Relaxed structures from a DFT study of N on O's site in amorphous InGaZnO4 of low density (4.75 g/cm³)

They can include metastable forms and reference structures, such as a clean host or a free molecule. Learned potentials proposed many of the starting structures, and made any amorphous part.

A periodic cell (Ga24In24NO95Zn24, charge +1), relaxed in r2SCAN:
168
Lattice="13.9776 0 0 0 13.9776 0 0 0 13.9776" pbc="T T T"
In 5.905 4.128 0.045
O 10.486 12.792 0.113
O 2.152 1.375 0.236
In 0.67 4.317 0.236
Zn 4.011 0.621 0.333
O 12.861 3.022 0.317
O 10.163 9.64 0.347
O 13.352 10.263 0.262
O 13.26 0.292 0.372
O 2.434 5.648 0.499
In 11.486 11.101 0.817
Ga 10.725 7.912 0.851
O 10.889 5.354 0.988
Ga 9.017 5.583 1.074
O 8.937 7.409 1.076
O 7.599 11.511 1.058
In 5.293 7.503 1.357
O 3.367 8.326 1.532
O 6.388 9.194 1.529
In 8.445 9.506 1.462
Ga 12.921 1.653 1.645
Zn 10.912 3.53 1.597
In 0.724 11.926 1.626
Ga 2.111 6.953 1.717
O 0.399 7.649 1.825
O 4.284 11.393 1.869
Ga 6.068 11.012 1.987
O 4.596 0.679 2.069
O 5.744 3.632 2.07
O 0.317 4.712 2.233
O 12.721 12.168 2.216
Zn 1.875 1.248 2.276
O 11.685 7.797 2.446
Ga 3.239 9.956 2.476
O 1.948 13.329 2.453
O 2.846 2.94 2.551
O 1.443 10.253 2.637
O 8.651 4.868 2.747
O 11.568 2.255 2.797
Ga 4.616 2.373 2.846
O 0.164 1.746 2.946
O 10.457 10.885 2.901
In 13.002 6.182 2.98
Zn 3.761 13.088 2.989
O 5.542 6.435 3.122
Ga 1.803 4.217 3.342
Zn 6.779 4.71 3.294
O 2.409 6.098 3.33
Zn 0.184 8.994 3.399
N 9.527 9.797 3.381
O 6.485 11.038 3.801
Ga 12.019 11.565 3.754
O 3.928 9.644 4.118
Ga 4.035 6.014 4.208
O 12.011 4.858 4.324
In 9.92 4.987 4.393
In 11.181 8.532 4.379
In 13.019 2.685 4.539
Ga 8.029 10.345 4.526
O 5.085 2.12 4.571
O 13.295 7.563 4.622
O 13.003 10.218 4.561
O 0.797 3.83 4.815
O 4.173 12.962 4.838
O 3.515 4.433 4.961
Zn 6.295 7.207 4.999
O 11.279 12.593 4.996
O 10.067 6.909 5.135
O 6.567 5.159 5.195
O 7.45 8.706 5.337
In 4.879 11.098 5.267
Zn 3.279 8.539 5.546
O 9.011 3.614 5.599
O 4.458 7.096 5.596
Zn 4.903 0.54 5.663
Zn 5.143 3.66 5.662
O 8.402 11.672 5.751
Zn 12.086 13.956 5.814
O 13.433 1.151 6.009
Zn 1.962 4.429 6.147
Zn 10.247 11.468 6.121
O 6.778 0.468 6.223
O 10.455 9.503 6.178
O 1.505 8.777 6.287
Zn 0.021 10.336 6.274
O 11.782 3.15 6.383
Zn 12.251 4.981 6.474
In 8.955 7.985 6.562
Zn 9.944 2.375 6.683
In 13.926 7.446 6.684
Ga 7.371 12.804 6.754
In 7.606 4.425 6.916
O 3.933 9.856 6.91
O 0.212 5.45 7.016
O 5.942 11.68 7.031
O 10.7 0.66 7.222
O 5.819 3.49 7.522
O 13.025 9.09 7.544
O 4.445 1.263 7.626
O 8.409 6.181 7.554
O 1.137 11.121 7.682
In 12.537 1.774 7.924
O 2.574 4.416 7.948
Ga 2.363 9.65 7.898
O 10.769 11.795 7.941
In 6.739 1.439 8.069
O 11.597 5.866 8.091
O 8.458 2.799 8.233
Zn 3.955 3.16 8.255
In 11.13 9.705 8.31
Zn 4.751 11.095 8.262
O 8.115 13.512 8.299
Ga 9.925 13.39 8.421
Ga 0.876 4.566 8.602
O 9.752 8.182 8.562
Ga 9.881 6.33 8.678
O 0.173 2.867 8.809
O 13.346 0.13 9.067
O 1.499 8.61 9.192
Ga 1.883 12.004 9.198
O 2.521 13.688 9.23
O 11.238 2.839 9.294
O 3.298 10.814 9.336
Ga 4.053 0.722 9.356
Zn 13.925 9.763 9.391
Ga 9.483 3.277 9.723
In 1.042 1.191 9.755
O 5.828 0.807 9.925
In 12.06 4.668 9.883
O 0.032 5.478 9.94
O 12.206 10.386 9.928
O 3.109 2.232 9.976
O 9.807 5.098 10.023
In 12.403 12.505 10.081
O 10.511 13.479 10.129
O 0.569 11.58 10.378
Zn 1.979 8.107 10.958
O 8.869 2.464 11.254
Zn 9.635 0.57 11.443
Zn 0.965 5.514 11.604
O 2.7 6.499 11.619
O 1.221 0.944 11.757
In 6.387 0.875 11.943
O 11.832 4.294 11.934
O 11.434 1.096 12.185
In 2.895 2.357 12.177
O 0.858 9.042 12.21
O 12.629 12.381 12.182
O 1.409 3.797 12.385
In 0.279 11.051 12.407
O 8.098 13.793 12.418
O 4.394 0.773 12.503
O 4.225 3.926 12.776
Ga 11.644 2.755 12.879
Ga 8.558 3.123 13.006
Ga 3.557 5.647 12.998
O 6.872 2.43 13.216
Zn 11.916 5.704 13.213
O 13.895 6.062 13.22
Ga 11.867 13.656 13.23
Ga 0.968 0.219 13.392
O 11.747 7.603 13.379
O 1.32 12.397 13.629
O 7.988 4.757 13.773
O 5.2 6.185 13.796
In 13.731 8.159 13.76
O 10.085 2.78 13.932
Zn 8.541 12.712 13.905

A periodic cell (Ga24In24NO95Zn24, charge +1), relaxed in HSE06:
168
Lattice="13.9776 0 0 0 13.9776 0 0 0 13.9776" pbc="T T T"
In 5.899 4.12 0.029
O 10.491 12.76 0.106
O 2.155 1.346 0.236
In 0.639 4.362 0.225
O 13.292 10.224 0.214
Zn 3.994 0.587 0.329
O 12.85 3.043 0.3
O 13.252 0.321 0.383
O 10.145 9.621 0.354
O 2.407 5.686 0.48
Ga 10.708 7.891 0.841
In 11.476 11.071 0.809
O 10.857 5.34 0.952
Ga 9 5.576 1.057
O 8.921 7.397 1.081
O 7.593 11.495 1.057
In 5.29 7.495 1.345
O 6.386 9.18 1.505
In 8.435 9.494 1.458
Ga 12.919 1.699 1.638
Zn 10.854 3.517 1.595
O 3.382 8.321 1.575
Ga 2.102 6.967 1.721
In 0.737 11.984 1.668
O 0.389 7.655 1.821
O 4.291 11.393 1.862
O 5.756 3.62 2.046
Ga 6.066 10.995 1.98
O 4.607 0.68 2.06
O 0.314 4.743 2.222
O 12.722 12.124 2.197
Zn 1.878 1.264 2.28
O 11.663 7.761 2.442
Ga 3.232 9.973 2.473
O 1.958 13.351 2.512
O 2.861 2.948 2.562
O 1.436 10.259 2.557
O 8.675 4.835 2.731
O 11.572 2.272 2.799
Ga 4.629 2.37 2.837
O 0.169 1.799 2.926
O 10.48 10.827 2.907
In 13.008 6.19 3.006
Zn 3.787 13.098 3.001
O 5.552 6.421 3.097
Ga 1.793 4.218 3.323
Zn 6.793 4.696 3.276
O 2.418 6.085 3.314
Zn 0.155 9.033 3.36
N 9.522 9.795 3.365
O 6.462 10.988 3.796
Ga 12.037 11.549 3.753
Ga 4.046 6.011 4.183
O 3.845 9.728 4.153
O 11.996 4.875 4.323
In 11.12 8.488 4.35
In 9.915 4.977 4.391
In 13.034 2.679 4.546
Ga 8.02 10.334 4.519
O 5.105 2.131 4.559
O 13.256 7.589 4.623
O 13.09 10.275 4.565
O 0.796 3.848 4.805
O 4.196 12.971 4.851
O 3.537 4.448 4.965
Zn 6.312 7.192 4.993
O 11.26 12.582 4.959
O 10.015 6.893 5.126
O 6.593 5.155 5.184
O 7.466 8.698 5.344
In 4.878 11.114 5.286
O 4.468 7.113 5.549
O 9.031 3.644 5.638
Zn 3.293 8.554 5.562
Zn 4.91 0.563 5.67
Zn 5.163 3.669 5.655
O 8.383 11.68 5.719
Zn 12.008 13.964 5.81
O 13.4 1.125 5.979
Zn 1.98 4.441 6.13
O 10.47 9.477 6.146
Zn 10.227 11.446 6.078
O 6.775 0.465 6.253
O 1.522 8.766 6.324
Zn 0.076 10.348 6.288
O 11.808 3.141 6.379
Zn 12.247 4.977 6.489
In 8.959 7.988 6.571
Zn 9.963 2.399 6.728
In 13.921 7.468 6.662
Ga 7.375 12.798 6.763
In 7.61 4.445 6.927
O 3.955 9.835 6.947
O 0.196 5.479 7.015
O 5.953 11.666 7.036
O 10.706 0.657 7.247
O 5.832 3.507 7.522
O 13.036 9.099 7.542
O 4.447 1.292 7.645
O 8.388 6.204 7.577
O 1.175 11.107 7.741
In 12.561 1.76 7.911
O 2.562 4.421 7.94
Ga 2.393 9.633 7.939
O 10.709 11.764 7.901
In 6.737 1.451 8.075
O 11.566 5.861 8.102
O 8.447 2.807 8.244
Zn 3.961 3.188 8.282
In 11.145 9.721 8.294
Zn 4.814 11.027 8.299
O 8.123 13.505 8.299
Ga 9.928 13.364 8.427
Ga 0.86 4.549 8.575
O 9.768 8.201 8.553
Ga 9.864 6.347 8.695
O 0.214 2.825 8.757
O 13.353 0.136 9.086
O 11.234 2.861 9.25
O 1.521 8.624 9.233
Ga 1.94 11.983 9.26
O 2.544 13.68 9.261
Ga 4.06 0.736 9.364
Zn 13.95 9.802 9.37
O 3.352 10.8 9.382
Ga 9.482 3.283 9.722
In 1.058 1.178 9.756
O 5.836 0.812 9.925
In 12.032 4.676 9.88
O 0.014 5.414 9.934
O 12.225 10.437 9.889
O 3.115 2.234 9.995
O 9.786 5.105 10.027
In 12.431 12.529 10.12
O 10.524 13.456 10.128
O 0.61 11.58 10.427
Zn 2.017 8.136 10.999
O 8.893 2.462 11.25
Zn 9.63 0.55 11.439
Zn 0.974 5.498 11.585
O 2.706 6.487 11.607
O 1.214 0.962 11.76
In 6.375 0.86 11.942
O 11.8 4.279 11.918
O 11.414 1.085 12.213
In 2.892 2.354 12.189
O 12.669 12.411 12.198
O 0.901 9.049 12.267
O 1.427 3.804 12.419
In 0.289 11.044 12.442
O 8.078 13.78 12.411
O 4.395 0.769 12.501
O 4.218 3.921 12.786
Ga 11.621 2.752 12.88
Ga 8.546 3.123 12.986
Ga 3.546 5.64 12.996
O 6.86 2.439 13.172
Zn 11.887 5.698 13.191
O 13.87 6.068 13.184
Ga 11.868 13.652 13.255
Ga 0.948 0.226 13.387
O 11.73 7.596 13.372
In 13.709 8.151 13.745
O 1.294 12.408 13.666
O 7.97 4.751 13.761
O 5.187 6.177 13.799
O 10.059 2.769 13.926
Zn 8.538 12.699 13.9

A periodic cell (Ga24In24NO95Zn24, net moment 1 μB), relaxed in r2SCAN:
168
Lattice="13.9776 0 0 0 13.9776 0 0 0 13.9776" pbc="T T T"
In 5.885 4.075 0.024
O 2.135 1.383 0.174
In 0.568 4.391 0.216
O 13.268 10.25 0.208
O 13.236 0.352 0.328
Zn 3.97 0.602 0.312
O 12.802 3.046 0.28
O 10.517 12.682 0.265
O 2.344 5.712 0.516
O 10.727 5.27 0.712
O 10.196 9.657 0.659
Ga 10.637 7.832 0.827
Ga 8.916 5.574 0.947
O 8.797 7.401 0.864
In 11.607 11.054 1.135
O 7.557 11.514 1.14
In 5.229 7.474 1.354
In 8.32 9.45 1.443
Zn 10.87 3.549 1.511
O 6.255 9.213 1.452
Ga 12.889 1.686 1.614
In 0.808 12.105 1.639
O 3.342 8.314 1.663
Ga 2.016 7.009 1.752
O 0.285 7.657 1.825
O 4.229 11.429 1.885
O 4.656 0.725 2.018
Ga 5.996 11.004 2.026
O 5.759 3.652 2.06
Zn 1.875 1.333 2.221
O 0.249 4.723 2.232
O 1.369 10.237 2.274
O 12.841 12.434 2.269
O 2.863 2.992 2.511
O 11.326 7.309 2.463
Ga 3.148 10.008 2.486
O 2.046 13.453 2.473
O 8.622 4.907 2.663
O 11.539 2.314 2.761
Ga 4.626 2.401 2.831
O 0.161 1.822 2.879
Zn 3.844 13.164 2.995
In 13.037 6.254 3.067
O 5.513 6.435 3.13
O 12.021 10.021 3.064
Ga 1.742 4.207 3.299
Zn 6.771 4.765 3.273
O 2.322 6.095 3.342
Zn 0.011 9.278 3.345
N 8.981 9.502 3.489
O 6.221 10.951 3.883
Ga 12.574 11.621 3.9
In 10.918 8.563 4.139
Ga 3.979 6.031 4.162
O 3.549 9.855 4.245
In 9.931 5.053 4.286
O 12.029 4.905 4.382
In 12.997 2.667 4.509
O 5.103 2.157 4.555
O 13.231 7.782 4.578
Ga 7.696 10.222 4.677
O 0.021 10.878 4.716
O 11.189 12.446 4.711
O 0.8 3.784 4.807
O 3.534 4.442 4.939
O 4.128 13.081 4.865
O 9.913 6.939 5.077
O 6.591 5.158 5.202
Zn 6.258 7.128 5.161
In 4.659 11.193 5.379
O 9.079 3.691 5.572
O 4.389 7.085 5.574
Zn 3.271 8.556 5.608
Zn 4.92 0.612 5.694
Zn 5.161 3.697 5.655
O 7.243 8.677 5.669
O 8.278 11.62 5.734
Zn 11.778 13.894 5.652
O 13.243 0.993 5.835
Zn 10.164 11.385 5.903
Zn 1.972 4.498 6.092
O 10.48 9.466 6.096
O 6.811 0.513 6.207
O 11.845 3.14 6.382
Zn 12.284 4.991 6.437
O 1.615 8.697 6.538
Zn 0.377 10.489 6.461
In 13.877 7.544 6.596
In 8.974 7.999 6.602
Zn 9.985 2.435 6.666
Ga 7.336 12.823 6.745
In 7.661 4.443 6.909
O 0.238 5.526 6.948
O 4.026 9.807 7.046
O 10.635 0.646 7.139
O 5.83 11.823 7.061
O 5.854 3.512 7.508
O 13.124 9.211 7.546
O 8.415 6.2 7.616
O 4.472 1.287 7.655
O 10.677 11.787 7.731
In 12.567 1.686 7.809
O 2.592 4.431 7.9
O 1.396 11.088 7.947
In 6.773 1.458 8.07
O 11.62 5.829 8.067
Ga 2.506 9.534 8.101
O 8.489 2.804 8.199
Zn 3.967 3.177 8.223
In 11.2 9.779 8.202
O 8.095 13.5 8.297
Zn 4.863 11.051 8.385
Ga 9.912 13.347 8.351
Ga 0.876 4.56 8.508
O 0.219 2.822 8.65
O 9.873 8.193 8.552
Ga 9.932 6.331 8.683
O 13.398 0.127 9.012
O 11.249 2.759 9.227
O 2.634 13.647 9.344
Ga 4.113 0.746 9.399
O 1.545 8.633 9.392
Zn 0.016 9.844 9.408
Ga 2.116 11.921 9.473
O 3.526 10.726 9.59
In 1.103 1.184 9.672
Ga 9.513 3.236 9.704
In 12.082 4.579 9.819
O 12.251 10.514 9.835
O 5.884 0.823 9.94
O 0.038 5.391 9.894
O 3.12 2.251 9.963
O 9.847 5.058 9.999
O 10.529 13.46 10.049
In 12.472 12.586 10.123
O 0.666 11.603 10.511
Zn 2.021 8.116 11.133
O 8.861 2.403 11.211
Zn 9.624 0.495 11.402
Zn 0.96 5.513 11.555
O 2.717 6.449 11.625
O 1.151 1.022 11.696
O 11.827 4.213 11.868
In 6.386 0.778 11.973
O 11.382 1.006 12.208
In 2.861 2.355 12.17
O 12.662 12.433 12.191
O 0.91 9.051 12.347
O 1.429 3.848 12.425
O 8.12 13.704 12.439
O 4.37 0.723 12.47
In 0.27 11.052 12.49
Ga 11.597 2.697 12.844
O 4.193 3.886 12.804
Ga 8.527 3.047 12.967
Ga 3.495 5.595 13.044
Zn 11.835 5.711 13.072
O 13.816 6.084 13.126
O 6.851 2.345 13.221
Ga 0.906 0.266 13.316
O 11.659 7.617 13.336
Ga 11.816 13.587 13.305
O 1.329 12.475 13.615
O 7.916 4.698 13.66
O 5.147 6.14 13.817
In 13.645 8.165 13.767
O 10.036 2.669 13.901
Zn 8.583 12.664 13.972

A periodic cell (Ga24In24NO95Zn24, net moment 1 μB), relaxed in HSE06:
168
Lattice="13.9776 0 0 0 13.9776 0 0 0 13.9776" pbc="T T T"
In 5.879 4.079 0.014
O 2.143 1.36 0.175
In 0.547 4.424 0.204
O 13.233 10.221 0.165
O 13.234 0.374 0.331
Zn 3.965 0.574 0.313
O 12.794 3.062 0.266
O 10.531 12.661 0.258
O 2.328 5.734 0.494
O 10.72 5.267 0.715
O 10.188 9.656 0.672
Ga 10.637 7.835 0.819
O 8.802 7.4 0.864
Ga 8.917 5.577 0.95
In 11.617 11.035 1.125
O 7.545 11.496 1.133
In 5.216 7.47 1.347
O 6.255 9.196 1.43
In 8.313 9.443 1.431
Zn 10.836 3.533 1.514
Ga 12.895 1.718 1.605
Ga 2.008 7.007 1.75
O 3.343 8.307 1.697
In 0.831 12.12 1.67
O 0.281 7.65 1.8
O 4.23 11.415 1.889
O 4.662 0.724 2.017
O 5.77 3.64 2.041
Ga 5.991 10.979 2.021
Zn 1.883 1.337 2.224
O 0.244 4.749 2.216
O 1.365 10.243 2.27
O 12.856 12.401 2.254
O 2.873 2.995 2.527
O 11.336 7.327 2.454
Ga 3.14 10.008 2.499
O 2.056 13.46 2.502
O 8.643 4.903 2.669
O 11.553 2.317 2.764
Ga 4.638 2.4 2.826
O 0.17 1.859 2.863
Zn 3.861 13.166 3.007
In 13.028 6.262 3.069
O 5.51 6.415 3.1
O 12.006 10.021 3.067
Ga 1.726 4.205 3.278
Zn 6.778 4.766 3.258
O 2.335 6.073 3.321
Zn 0 9.282 3.344
N 8.95 9.501 3.477
O 6.196 10.914 3.88
Ga 12.568 11.618 3.894
Ga 3.988 6.021 4.141
In 10.88 8.575 4.109
In 9.923 5.066 4.307
O 3.513 9.897 4.266
O 12.009 4.926 4.378
O 5.119 2.164 4.548
In 13.016 2.651 4.514
O 13.271 7.767 4.569
Ga 7.675 10.216 4.683
O 0.008 10.883 4.72
O 11.194 12.447 4.705
O 0.797 3.796 4.795
O 4.141 13.081 4.879
O 3.554 4.455 4.951
O 9.895 6.958 5.057
O 6.609 5.16 5.2
Zn 6.259 7.122 5.191
In 4.657 11.201 5.39
O 4.386 7.099 5.532
O 9.102 3.725 5.619
Zn 3.28 8.572 5.613
Zn 4.918 0.628 5.699
Zn 5.178 3.703 5.652
O 7.255 8.675 5.685
O 8.264 11.64 5.698
Zn 11.741 13.903 5.66
O 13.234 0.978 5.823
Zn 10.146 11.386 5.884
Zn 1.984 4.495 6.08
O 10.478 9.466 6.073
O 6.8 0.509 6.236
O 11.877 3.128 6.373
Zn 12.288 4.986 6.439
Zn 0.398 10.491 6.461
In 13.899 7.553 6.579
In 8.986 8.007 6.597
O 1.626 8.699 6.553
Zn 10.01 2.464 6.717
Ga 7.334 12.818 6.75
In 7.658 4.456 6.924
O 0.225 5.54 6.952
O 4.035 9.797 7.062
O 5.846 11.793 7.061
O 10.646 0.648 7.164
O 5.861 3.524 7.514
O 13.125 9.201 7.533
O 8.408 6.216 7.614
O 4.472 1.307 7.674
O 10.642 11.772 7.718
In 12.591 1.673 7.8
O 2.577 4.425 7.897
O 1.41 11.085 7.965
In 6.765 1.464 8.078
O 11.592 5.816 8.072
Ga 2.519 9.533 8.116
O 8.47 2.811 8.215
In 11.211 9.787 8.181
Zn 3.97 3.198 8.257
O 8.102 13.493 8.293
Zn 4.91 10.996 8.401
Ga 9.913 13.334 8.359
Ga 0.86 4.537 8.489
O 9.884 8.205 8.535
O 0.252 2.781 8.619
Ga 9.918 6.345 8.687
O 13.394 0.128 9.036
O 11.234 2.787 9.183
Ga 4.112 0.753 9.407
O 1.562 8.64 9.406
Zn 0.031 9.861 9.391
O 2.64 13.645 9.362
Ga 2.139 11.912 9.493
O 3.551 10.727 9.602
In 1.107 1.169 9.685
Ga 9.504 3.248 9.708
In 12.052 4.59 9.817
O 12.261 10.539 9.798
O 5.886 0.822 9.943
O 0.021 5.332 9.889
O 3.124 2.247 9.985
O 9.822 5.071 9.999
In 12.472 12.588 10.14
O 10.529 13.443 10.055
O 0.693 11.585 10.533
O 8.882 2.412 11.216
Zn 2.05 8.137 11.151
Zn 9.617 0.485 11.408
Zn 0.965 5.49 11.538
O 2.714 6.441 11.613
O 1.158 1.025 11.704
O 11.79 4.206 11.855
In 6.379 0.774 11.973
O 11.363 1.002 12.234
In 2.862 2.351 12.184
O 12.696 12.454 12.194
O 0.94 9.054 12.38
O 8.1 13.699 12.443
O 4.38 0.72 12.474
O 1.441 3.845 12.451
In 0.286 11.048 12.506
Ga 11.577 2.699 12.847
O 4.191 3.884 12.808
Ga 8.517 3.06 12.958
Ga 3.486 5.591 13.034
Zn 11.812 5.707 13.064
O 13.797 6.082 13.094
O 6.84 2.366 13.179
Ga 0.9 0.264 13.32
O 11.655 7.615 13.332
Ga 11.827 13.584 13.315
O 1.312 12.474 13.643
O 7.907 4.7 13.672
In 13.64 8.155 13.748
O 5.133 6.14 13.815
O 10.016 2.674 13.899
Zn 8.588 12.652 13.973

A periodic cell (Ga24In24NO95Zn24, charge -1), relaxed in r2SCAN:
168
Lattice="13.9776 0 0 0 13.9776 0 0 0 13.9776" pbc="T T T"
In 5.897 4.083 0.031
O 2.143 1.378 0.176
In 0.566 4.4 0.215
O 13.25 10.262 0.211
O 13.238 0.345 0.332
Zn 3.978 0.595 0.319
O 12.812 3.039 0.275
O 10.516 12.686 0.275
O 2.35 5.71 0.508
O 10.188 9.668 0.59
O 10.733 5.253 0.711
Ga 10.616 7.856 0.796
O 8.79 7.411 0.871
Ga 8.927 5.593 0.953
O 7.501 11.574 1.097
In 11.58 11.038 1.182
In 5.274 7.501 1.358
O 6.27 9.248 1.417
Zn 10.86 3.541 1.52
In 8.354 9.525 1.537
Ga 12.892 1.684 1.614
In 0.788 12.078 1.642
Ga 2.034 7.009 1.748
O 3.369 8.308 1.698
O 0.302 7.637 1.786
O 4.213 11.432 1.885
O 4.648 0.723 2.029
Ga 5.991 11.025 2.02
O 5.769 3.646 2.064
Zn 1.88 1.324 2.226
O 0.241 4.723 2.23
O 1.373 10.216 2.27
O 12.83 12.424 2.285
O 11.322 7.331 2.441
O 2.865 2.985 2.52
Ga 3.153 10.01 2.507
O 2.03 13.441 2.46
O 8.64 4.895 2.662
O 11.543 2.308 2.762
Ga 4.63 2.401 2.838
O 0.166 1.827 2.878
Zn 3.826 13.151 2.998
In 13.038 6.285 3.065
O 5.535 6.428 3.119
O 12.097 9.976 3.073
Ga 1.733 4.206 3.288
Zn 6.787 4.77 3.272
O 2.349 6.07 3.322
Zn 0.048 9.263 3.388
N 9.033 9.759 3.463
O 6.191 10.951 3.885
Ga 12.579 11.59 3.917
In 10.711 8.65 4.018
Ga 4 6.026 4.149
In 9.945 5.079 4.287
O 3.509 9.907 4.281
O 12.043 4.91 4.373
In 13.004 2.673 4.511
O 5.124 2.163 4.558
O 13.45 7.727 4.555
Ga 7.704 10.201 4.628
O 0.06 10.912 4.729
O 11.207 12.444 4.719
O 0.82 3.772 4.809
O 4.122 13.102 4.865
O 3.561 4.448 4.954
O 9.957 6.95 5.091
O 6.607 5.164 5.202
Zn 6.279 7.14 5.173
In 4.678 11.219 5.396
O 9.094 3.701 5.564
O 4.401 7.092 5.553
Zn 3.31 8.576 5.621
Zn 4.942 0.614 5.695
Zn 5.187 3.703 5.659
O 7.215 8.692 5.719
Zn 11.806 13.871 5.675
O 13.253 1 5.843
Zn 10.09 11.38 5.824
O 8.199 11.575 5.817
Zn 1.99 4.511 6.085
O 10.489 9.478 6.082
O 6.834 0.539 6.213
O 11.862 3.157 6.383
Zn 12.301 5.012 6.423
Zn 0.416 10.488 6.463
Zn 10 2.445 6.65
In 13.93 7.542 6.583
In 8.976 8.028 6.586
O 1.665 8.701 6.574
Ga 7.321 12.838 6.775
In 7.684 4.458 6.908
O 0.263 5.518 6.951
O 10.648 0.667 7.137
O 4.068 9.812 7.078
O 5.739 11.963 7.111
O 5.877 3.523 7.516
O 13.156 9.206 7.53
O 8.436 6.213 7.611
O 4.477 1.303 7.656
O 10.673 11.814 7.666
In 12.577 1.698 7.81
O 2.611 4.438 7.902
O 1.426 11.09 7.96
In 6.793 1.477 8.076
O 11.646 5.832 8.065
Ga 2.535 9.533 8.124
In 11.217 9.808 8.133
O 8.51 2.823 8.2
Zn 3.979 3.182 8.214
Ga 9.919 13.351 8.328
O 8.1 13.53 8.316
Zn 4.855 11.077 8.416
Ga 0.893 4.556 8.506
O 9.9 8.21 8.537
O 0.241 2.819 8.649
Ga 9.959 6.354 8.665
O 13.412 0.134 9.01
O 11.27 2.77 9.234
Ga 4.123 0.753 9.395
O 1.554 8.639 9.41
Zn 0.02 9.846 9.389
O 2.651 13.643 9.355
Ga 2.126 11.918 9.495
O 3.533 10.719 9.63
In 1.116 1.183 9.678
Ga 9.534 3.256 9.703
In 12.096 4.595 9.822
O 12.255 10.533 9.785
O 5.891 0.842 9.943
O 0.059 5.388 9.896
O 3.125 2.251 9.972
O 9.869 5.08 9.989
O 10.538 13.468 10.028
In 12.478 12.594 10.113
O 0.666 11.607 10.519
O 8.881 2.422 11.209
Zn 2.019 8.12 11.151
Zn 9.638 0.502 11.385
Zn 0.977 5.512 11.558
O 2.735 6.454 11.628
O 1.159 1.014 11.703
O 11.827 4.208 11.868
In 6.396 0.781 11.975
O 11.39 1 12.208
In 2.868 2.353 12.179
O 12.656 12.437 12.18
O 1.433 3.842 12.428
O 0.907 9.054 12.359
O 8.136 13.719 12.424
O 4.382 0.722 12.479
In 0.254 11.052 12.494
Ga 11.601 2.691 12.847
O 4.205 3.889 12.807
Ga 8.539 3.053 12.968
Ga 3.511 5.601 13.05
Zn 11.838 5.703 13.078
O 13.818 6.083 13.111
O 6.859 2.355 13.215
Ga 0.909 0.26 13.325
O 11.658 7.606 13.321
Ga 11.814 13.577 13.311
O 1.324 12.467 13.619
O 7.929 4.701 13.667
O 5.158 6.146 13.83
In 13.635 8.171 13.775
O 10.04 2.654 13.904
Zn 8.584 12.68 13.974
